Relaxed structures: R-3m SrCN2(11-20) on I-42d CuInS2(101)

1 cell of SrCN2(11-20) on 1 of CuInS2(101), with [1-10-1] along [010]; the film is strained by −0.2% and −1.1% in the plane and +0.7% along its normal. The learned potential PET-MAD placed the film on the substrate, for up to three pairs of terminations. DFT then relaxed up to 6 Å on each side of the interface, with the rest of the substrate held and the rest of the film rigid, and the same atoms of each slab alone.

The interface (10 C, 10 Cu, 10 In, 20 N, 20 S and 10 Sr atoms), relaxed in r2SCAN+rVV10:
80
Lattice="5.4971 0 0 2.7485 6.1944 0 0 0 57.6" pbc="T T F"
S 1.465 2.058 7.254
Cu 5.491 0.662 7.891
Cu 5.807 3.42 8.542
S 6.739 5.568 8.722
In 2.645 1.441 9.302
S 4.224 3.237 10.086
In 2.75 5.154 10.671
S 1.394 0.859 11.41
Cu 5.51 2.629 11.893
S 6.712 4.486 12.504
Cu 2.748 0.145 13.12
S 4.123 1.927 13.593
In 2.748 3.852 14.352
S 4.282 5.705 14.967
In 5.497 1.364 15.583
S 6.871 3.289 16.342
Cu 5.497 5.071 16.815
S 3.963 0.73 17.43
Cu 2.748 2.584 18.046
S 4.123 4.367 18.519
In 5.497 0.097 19.278
S 1.534 1.95 19.894
In 5.497 3.803 20.51
S 6.871 5.728 21.268
Cu 2.748 1.316 21.741
S 3.963 3.17 22.357
Cu 2.748 5.023 22.973
S 1.374 0.611 23.445
In 5.497 2.536 24.204
S 7.031 4.389 24.82
In 2.748 0.048 25.436
S 4.136 1.961 26.207
Cu 2.724 3.711 26.672
S 3.921 5.601 27.236
Cu 5.493 1.262 27.946
S 1.404 3.022 28.421
In 5.468 4.971 29.035
S 4.257 0.581 29.777
In 2.858 2.506 30.407
S 4.285 4.42 31.101
N 1.764 2.551 32.251
Sr 7.188 5.251 32.516
C 6.189 1.979 32.572
N 5.181 1.467 32.977
N 5.526 5.721 34.427
Sr 3.175 2.12 34.488
N 3.286 4.709 34.522
C 4.403 5.219 34.474
N 1.426 2.565 36.378
N 4.681 1.566 36.541
C 5.803 2.062 36.459
Sr 7.118 5.172 36.467
Sr 2.978 2.054 38.444
N 3.228 4.647 38.444
C 4.352 5.151 38.444
N 5.476 5.655 38.444
N 4.603 1.55 40.433
C 5.727 2.054 40.433
N 1.354 2.558 40.433
Sr 7.101 5.151 40.433
Sr 2.978 2.054 42.422
N 3.228 4.647 42.422
C 4.352 5.151 42.422
N 5.476 5.655 42.422
N 4.603 1.55 44.411
C 5.727 2.054 44.411
N 1.354 2.558 44.411
Sr 7.101 5.151 44.411
Sr 2.982 2.054 46.376
N 3.233 4.654 46.415
C 4.356 5.15 46.427
N 5.48 5.649 46.429
N 4.626 1.554 48.371
C 5.743 2.057 48.379
N 1.361 2.564 48.398
Sr 7.115 5.157 48.481
Sr 3.008 2.067 50.224
N 3.358 4.484 50.28
C 4.379 5.165 50.314
N 5.402 5.843 50.311

The strained slab of R-3m SrCN2(11-20) alone (10 C, 20 N and 10 Sr atoms), relaxed in r2SCAN+rVV10:
40
Lattice="5.4971 0 0 2.7485 6.1944 0 0 0 32" pbc="T T F"
N 4.737 1.374 7.182
C 5.759 2.055 7.165
N 1.285 2.736 7.158
Sr 7.133 5.152 7.202
Sr 2.998 2.049 8.969
C 4.374 5.145 9.047
N 5.495 5.645 9.036
N 3.252 4.646 9.055
N 4.614 1.544 11.03
C 5.739 2.044 11.024
N 1.367 2.545 11.02
Sr 7.112 5.142 11.053
Sr 2.987 2.044 13.016
N 3.237 4.637 13.016
C 4.361 5.141 13.016
N 5.485 5.646 13.016
N 4.611 1.54 15.005
C 5.735 2.044 15.005
N 1.362 2.549 15.005
Sr 7.109 5.141 15.005
Sr 2.987 2.044 16.995
N 3.237 4.637 16.995
C 4.361 5.141 16.995
N 5.485 5.646 16.995
N 4.611 1.54 18.984
C 5.735 2.044 18.984
N 1.362 2.549 18.984
Sr 7.109 5.141 18.984
Sr 2.99 2.045 20.948
N 3.241 4.644 20.987
C 4.365 5.141 20.999
N 5.488 5.639 21.001
N 4.634 1.544 22.943
C 5.751 2.047 22.951
N 1.37 2.554 22.97
Sr 7.123 5.147 23.053
Sr 3.016 2.057 24.796
N 3.367 4.474 24.853
C 4.387 5.155 24.886
N 5.41 5.833 24.884

The interface (10 C, 10 Cu, 10 In, 20 N, 20 S and 10 Sr atoms), relaxed in r2SCAN+rVV10:
80
Lattice="5.4971 0 0 2.7485 6.1944 0 0 0 57.6" pbc="T T F"
S 6.85 5.666 7.254
In 3.139 1.217 8.539
S 4.359 3.288 8.455
In 2.766 5.019 9.12
S 1.265 0.827 10.037
Cu 5.394 2.672 10.395
S 6.734 4.461 11.039
Cu 2.767 0.115 11.641
S 4.109 1.922 12.151
In 2.748 3.852 12.899
S 4.282 5.705 13.514
In 5.497 1.364 14.13
S 6.871 3.289 14.889
Cu 5.497 5.071 15.362
S 3.963 0.73 15.977
Cu 2.748 2.584 16.593
S 4.123 4.367 17.066
In 5.497 0.097 17.825
S 1.534 1.95 18.441
In 5.497 3.803 19.056
S 6.871 5.728 19.815
Cu 2.748 1.316 20.288
S 3.963 3.17 20.904
Cu 2.748 5.023 21.52
S 1.374 0.611 21.992
In 5.497 2.536 22.751
S 7.031 4.389 23.367
In 2.748 0.048 23.983
S 4.123 1.972 24.742
Cu 2.748 3.755 25.214
S 3.963 5.609 25.83
Cu 5.478 1.261 26.469
S 1.398 3.019 26.915
In 5.502 4.924 27.647
S 4.228 0.622 28.297
In 2.634 2.453 28.999
Cu 0.357 0.086 29.707
S 4.19 4.325 29.665
S 1.3 1.698 30.92
Cu 5.859 3.834 31.032
N 7.008 4.806 32.297
Sr 3.967 1.144 32.497
C 2.583 4.229 32.577
N 3.611 3.656 32.862
C 1.327 1.023 34.44
N 5.698 1.517 34.391
N 2.455 0.536 34.491
Sr 5.527 4.142 34.463
Sr 4.142 1.041 36.445
C 2.797 4.137 36.445
N 7.17 4.638 36.423
N 3.919 3.636 36.468
N 2.545 0.526 38.426
C 1.421 1.031 38.426
N 5.794 1.535 38.426
Sr 5.544 4.128 38.426
Sr 4.169 1.031 40.415
N 3.919 3.624 40.415
C 2.795 4.128 40.415
N 7.168 4.632 40.415
N 2.545 0.526 42.404
C 1.421 1.031 42.404
N 5.794 1.535 42.404
Sr 5.544 4.128 42.404
Sr 4.169 1.031 44.393
N 3.919 3.624 44.393
C 2.795 4.128 44.393
N 7.168 4.632 44.393
N 2.549 0.533 46.411
C 1.425 1.032 46.409
N 5.798 1.528 46.397
Sr 5.547 4.128 46.358
N 3.927 3.618 48.38
C 2.811 4.125 48.361
N 7.191 4.628 48.353
Sr 4.183 1.026 48.463
Sr 5.574 4.115 50.206
N 2.47 0.339 50.293
C 1.447 1.017 50.296
N 5.924 1.698 50.262
